Computed properties of K2HfH6 (P-62m)

The starting structure is a guess, made by putting other elements into another crystal's structure, and relaxing or resizing it with learned potentials.

Method
The geometry is from HSE06 (our DFT code, 420 eV cutoff) under symmetry constraints. Single-point runs followed with revTPSS (VASP). Values from r2SCAN (our DFT code) and the machine-learned potential PET-OMAD-S follow a separate relaxation.

Computing times, on virtual CPUs of a shared AMD EPYC server
Method | k-points | One run
HSE06 (our DFT code) | 4×4×7 | 59 s on 1 CPU
HSE06 (VASP) | 3×3×5 | not given
r2SCAN (our DFT code) | 4×4×7 | 14 s on 1 CPU
revTPSS (VASP) | 4×4×7 | not given
TASK (VASP) | 4×4×7 | not given
PET-OMAD-S | n/a | under 1 s on 1 CPU
One run is the wall time to compute the 9-atom cell from scratch, at fixed geometry with those k-points, plus any analysis of its bands, orbitals and charges, which differs between methods. Semilocal runs correct the energies, forces and stresses of HSE06 (VASP) for a coarse k-mesh, and a single run's time leaves them out.

Structure
Hexagonal, P-62m (No. 189), with a = 6.342 Å, c = 3.268 Å
H 3f (0, 0.1970, 0), 3g (0, 0.6919, 1/2)
K 2c (1/3, 2/3, 0)
Hf 1b (0, 0, 1/2)

Properties
Property | Method and value
Band gap (eV) | HSE06 gives 4.87, r2SCAN gives 4.24, revTPSS gives 4.23
Formation energy (eV/atom) | HSE06 gives −0.388, r2SCAN gives −0.432, PET-OMAD-S gives −0.378
Volume per atom (Å³) | HSE06 gives 12.65, r2SCAN gives 12.51, PET-OMAD-S gives 12.19
Bulk modulus (GPa) | PET-OMAD-S gives 35
Harmonic-mean electron mass (m_e) | r2SCAN gives 1.520, revTPSS gives 1.660
Harmonic-mean hole mass (m_e) | r2SCAN gives 2.47, revTPSS gives 2.46
Shear modulus (GPa) | PET-OMAD-S gives 27
Debye temperature from elasticity (K) | PET-OMAD-S gives 370
Highest TO phonon at Γ (cm⁻¹) | PET-OMAD-S gives 1403

In HSE06 the gap is indirect.

Stability
At 0 K, PBEsol in our DFT code finds no imaginary vibration at the zone centre.